Relaxed surfaces of Ta7Zr9N24 (R-3)

Miller indices refer to the conventional cell with roughly a = 14.2 Å, c = 8.6 Å. A slab's termination, or an adsorbate's site, needn't be the most stable one. Unless it was free, the lattice is the bulk crystal's, which may come from another functional.

A (40-41) slab (96 N, 28 Ta and 36 Zr atoms), relaxed in r2SCAN:
160
Lattice="14.0724 0 0 6.9624 12.2293 0 0 0 25.7477" pbc="T T F"
N 8.775 1.181 7.511
N 5.445 1.263 7.5
N 14.031 10.114 7.656
N 10.528 10.416 7.74
N 17.351 9.956 7.78
N 7.181 10.123 7.863
N 1.922 0.807 7.983
N 7.265 4.069 7.95
N 10.19 4.151 8.035
N 5.377 7.211 7.96
N 8.709 6.902 8.093
Zr 7.122 0.087 8.225
N 15.634 7.417 8.243
Zr 8.941 9.142 8.27
Zr 19.364 9.378 8.351
Zr 17.223 12.114 8.393
Zr 3.808 0.255 8.519
Ta 6.88 5.981 8.468
Ta 12.265 9.777 8.459
Ta 5.725 2.832 8.598
Ta 8.869 2.812 8.631
Ta 10.443 5.984 8.646
Zr 3.569 6.212 8.628
Ta 15.703 9.401 8.577
N 15.899 4.744 8.723
N 12.533 5.423 8.681
Zr 7.142 12.14 8.657
Zr 1.76 2.653 8.906
Zr 12.087 3.234 8.881
Ta 14.443 6.015 8.878
N 13.767 2.04 9.015
N 11.218 7.977 9.071
N 10.632 1.771 9.328
N 5.087 4.81 9.276
N 19.157 11.514 9.292
N 3.912 2.335 9.49
N 12.433 11.354 9.526
N 15.695 11.402 9.47
N 7.031 1.883 9.641
N 12.483 8.259 9.769
N 7.109 6.225 10.403
N 5.346 9.075 10.412
N 8.679 9.321 10.353
N 10.293 5.819 10.568
N 17.508 6.417 10.63
N 15.865 8.923 10.628
N 7.332 12.161 10.744
N 8.93 3.395 10.79
N 14.337 6.089 10.812
N 3.115 0.107 10.942
N 1.595 2.769 11.016
N 12.346 3.301 10.952
Ta 5.244 5.362 11.21
Zr 10.364 8.101 11.166
Ta 19.526 11.058 11.169
Ta 13.809 1.857 11.266
Zr 12.307 5.421 11.348
Ta 3.597 1.984 11.432
Zr 10.511 2.041 11.406
Zr 16.126 4.902 11.354
Zr 7.054 8.211 11.427
Zr 13.905 8.252 11.398
Zr 15.769 10.929 11.545
Ta 8.517 5.214 11.585
Zr 17.746 8.353 11.574
Zr 12.045 11.439 11.633
Ta 7.334 2.209 11.685
Ta 8.839 10.949 11.676
N 8.795 0.845 11.891
N 5.475 1.343 11.882
N 13.793 10.25 11.974
N 12.23 0.728 12.076
N 3.945 4.065 12.057
N 6.747 4.199 12.153
N 10.577 9.953 12.168
N 17.835 10.496 12.165
N 12.074 7.357 12.306
N 5.406 7.069 12.408
N 8.75 7.295 12.353
N 6.953 10.116 12.468
N 14.156 2.156 13.28
N 15.703 5.203 13.339
N 9.034 4.915 13.442
N 12.359 4.977 13.395
N 3.273 1.776 13.582
N 10.531 2.319 13.58
N 14.362 8.073 13.595
N 17.164 8.207 13.691
N 8.879 11.544 13.671
N 7.316 2.022 13.774
N 15.634 10.929 13.866
N 12.314 11.427 13.857
Zr 9.064 0.833 14.115
Ta 12.27 1.323 14.072
Ta 13.775 10.063 14.063
Zr 5.34 1.343 14.203
Zr 3.363 3.919 14.174
Ta 12.591 7.058 14.163
Zr 7.203 4.02 14.35
Zr 14.055 4.062 14.321
Zr 10.597 10.232 14.342
Ta 17.511 10.288 14.316
Zr 8.801 6.851 14.399
Zr 4.982 7.37 14.394
Ta 15.864 6.91 14.537
Ta 7.3 10.415 14.481
Ta 1.582 1.215 14.579
Zr 10.745 4.171 14.581
N 5.441 9.503 14.732
N 8.762 8.971 14.795
N 17.993 12.165 14.806
N 6.772 6.183 14.935
N 13.777 0.111 15.004
N 12.178 8.877 14.957
N 5.244 3.35 15.119
N 3.601 5.855 15.117
N 10.816 6.453 15.18
N 15.763 3.197 15.336
N 14 6.047 15.344
N 12.429 2.952 15.395
N 8.626 4.013 15.978
N 14.077 10.389 16.107
N 8.676 0.919 16.222
N 5.413 0.87 16.277
N 17.197 9.937 16.258
N 10.477 10.501 16.42
N 1.952 0.758 16.456
N 16.021 7.462 16.471
N 9.89 4.295 16.676
N 7.341 10.233 16.733
Zr 19.349 9.619 16.841
Ta 6.665 6.257 16.869
Zr 9.022 9.038 16.867
N 5.21 7.528 17.024
Zr 13.967 0.132 17.091
Zr 3.467 6.06 17.12
Ta 10.666 6.289 17.102
N 8.575 6.85 17.067
Ta 15.383 9.44 17.149
Ta 12.239 9.46 17.117
Ta 5.406 2.871 17.171
Zr 17.301 12.017 17.229
Ta 8.844 2.495 17.289
Ta 14.229 6.291 17.28
Zr 3.885 0.159 17.354
Zr 1.745 2.894 17.396
Zr 12.167 3.13 17.478
N 5.475 4.855 17.505
Zr 13.986 12.185 17.523
N 12.4 5.37 17.655
N 10.918 8.121 17.713
N 15.732 5.061 17.787
N 13.843 8.203 17.798
N 19.187 11.465 17.765
N 13.927 2.149 17.885
N 10.58 1.856 18.008
N 3.757 2.316 17.968
N 7.078 2.158 18.091
N 15.663 11.01 18.248
N 12.334 11.091 18.237

A (0001) slab (96 N, 28 Ta and 36 Zr atoms), relaxed in r2SCAN:
160
Lattice="14.1459 0 0 7.073 12.2507 0 0 0 25.7522" pbc="T T F"
N 14.109 1.863 7.58
N 19.624 11.287 7.58
N 8.705 11.351 7.58
N 10.345 1.848 7.952
N 7.235 2.223 8.008
N 3.501 2.368 7.952
N 5.381 4.873 8.008
N 15.935 5.001 8.017
N 8.603 5.154 8.008
N 7.373 8.035 7.952
N 10.51 8.201 8.017
N 15.993 11.3 8.017
Ta 0 0 8.301
Zr 3.194 0.268 8.458
Zr 12.317 2.632 8.458
Ta 5.354 2.882 8.48
Ta 8.973 3.195 8.48
Ta 6.892 6.173 8.48
Zr 5.708 9.351 8.458
Zr 7.203 0.064 8.627
Zr 15.64 3.001 8.598
Zr 3.527 5.98 8.627
Zr 10.489 6.206 8.627
Zr 8.925 9.457 8.598
Zr 17.873 12.044 8.598
Ta 14.413 5.949 9
N 12.662 6.877 8.954
N 16.005 7.528 8.954
Ta 12.092 9.045 9
Ta 15.933 9.507 9
N 13.77 10.097 8.954
N 5.217 0.741 9.186
N 10.896 4.147 9.186
N 5.106 7.363 9.186
N 13.743 4.083 9.317
N 17.884 9.86 9.317
N 10.811 10.558 9.317
N 1.627 0.863 9.645
N 12.585 0.978 9.645
N 7.007 10.41 9.645
N 8.585 3.116 10.414
N 5.479 3.258 10.414
N 7.155 5.877 10.414
N 17.48 5.824 10.702
N 10.45 6.451 10.702
N 14.508 12.226 10.702
N 16.031 3.296 10.816
N 8.985 8.971 10.816
N 17.422 12.235 10.816
N 14.451 6.214 10.948
N 12.302 8.88 10.948
N 15.685 9.408 10.948
Zr 5.545 1.141 11.208
Zr 10.386 4.232 11.208
Zr 5.288 6.879 11.208
Ta 12.396 6.755 11.275
Ta 16.243 7.358 11.275
Ta 13.798 10.388 11.275
Zr 14.144 3.96 11.436
Zr 10.504 10.272 11.436
Zr 17.79 10.269 11.436
Ta 12.13 0.828 11.581
Ta 1.725 1.332 11.581
Zr 8.922 1.308 11.625
Zr 3.745 3.87 11.625
Ta 7.073 4.084 11.573
Zr 8.552 7.073 11.625
Ta 7.364 10.091 11.581
N 13.92 1.899 11.932
N 19.687 11.105 11.932
N 8.831 11.497 11.932
N 3.673 1.735 12.113
N 10.806 2.313 12.113
N 12.243 4.898 12.052
N 6.739 8.202 12.113
N 17.929 8.154 12.052
N 12.266 11.45 12.052
N 7.007 2.285 12.553
N 8.663 4.926 12.553
N 5.548 5.04 12.553
N 15.671 7.211 13.2
N 12.555 7.325 13.2
N 14.212 9.966 13.2
N 14.48 4.049 13.64
N 10.413 9.937 13.64
N 17.546 10.515 13.64
N 8.953 0.801 13.7
N 3.29 4.097 13.7
N 8.976 7.353 13.7
N 12.388 0.754 13.821
N 1.532 1.146 13.821
N 7.299 10.351 13.821
Zr 12.667 5.178 14.127
Zr 17.474 8.381 14.127
Zr 12.297 10.943 14.127
Ta 13.855 2.16 14.171
Ta 14.146 8.167 14.18
Ta 19.494 10.919 14.171
Ta 9.089 11.423 14.171
Zr 3.429 1.982 14.316
Zr 10.715 1.978 14.316
Zr 7.075 8.291 14.316
Ta 7.421 1.863 14.477
Ta 4.975 4.893 14.477
Zr 15.931 5.372 14.545
Ta 8.822 5.496 14.477
Zr 10.833 8.019 14.545
Zr 15.674 11.11 14.545
N 5.534 2.843 14.804
N 8.917 3.371 14.804
N 6.768 6.037 14.804
N 3.796 0.016 14.936
N 12.234 3.28 14.936
N 5.188 8.955 14.936
N 6.711 0.025 15.051
N 10.769 5.8 15.051
N 3.739 6.426 15.051
N 14.064 6.374 15.338
N 15.74 8.993 15.338
N 12.634 9.135 15.338
N 14.212 1.841 16.107
N 8.634 11.273 16.107
N 19.592 11.388 16.107
N 10.408 1.693 16.435
N 3.335 2.391 16.435
N 7.476 8.168 16.435
N 16.113 4.888 16.566
N 10.323 8.103 16.566
N 16.002 11.51 16.566
N 7.449 2.153 16.798
Ta 5.286 2.743 16.752
Ta 9.127 3.206 16.752
N 5.213 4.723 16.798
N 8.557 5.374 16.798
Ta 6.806 6.301 16.752
Zr 10.73 6.044 17.125
Zr 17.692 6.27 17.125
Zr 14.016 12.187 17.125
Zr 3.346 0.207 17.154
Zr 12.294 2.794 17.154
Zr 5.579 9.25 17.154
Zr 15.511 2.9 17.294
Ta 14.327 6.077 17.272
Ta 12.245 9.055 17.272
Ta 15.865 9.369 17.272
Zr 8.902 9.619 17.294
Zr 18.025 11.983 17.294
Ta 0 0 17.451
N 5.226 0.951 17.735
N 10.709 4.05 17.735
N 12.616 7.097 17.745
N 5.284 7.249 17.735
N 15.838 7.377 17.745
N 13.984 10.028 17.745
N 13.846 4.216 17.8
N 17.718 9.883 17.8
N 10.874 10.403 17.8
N 12.514 0.899 18.172
N 1.595 0.964 18.172
N 7.11 10.388 18.172
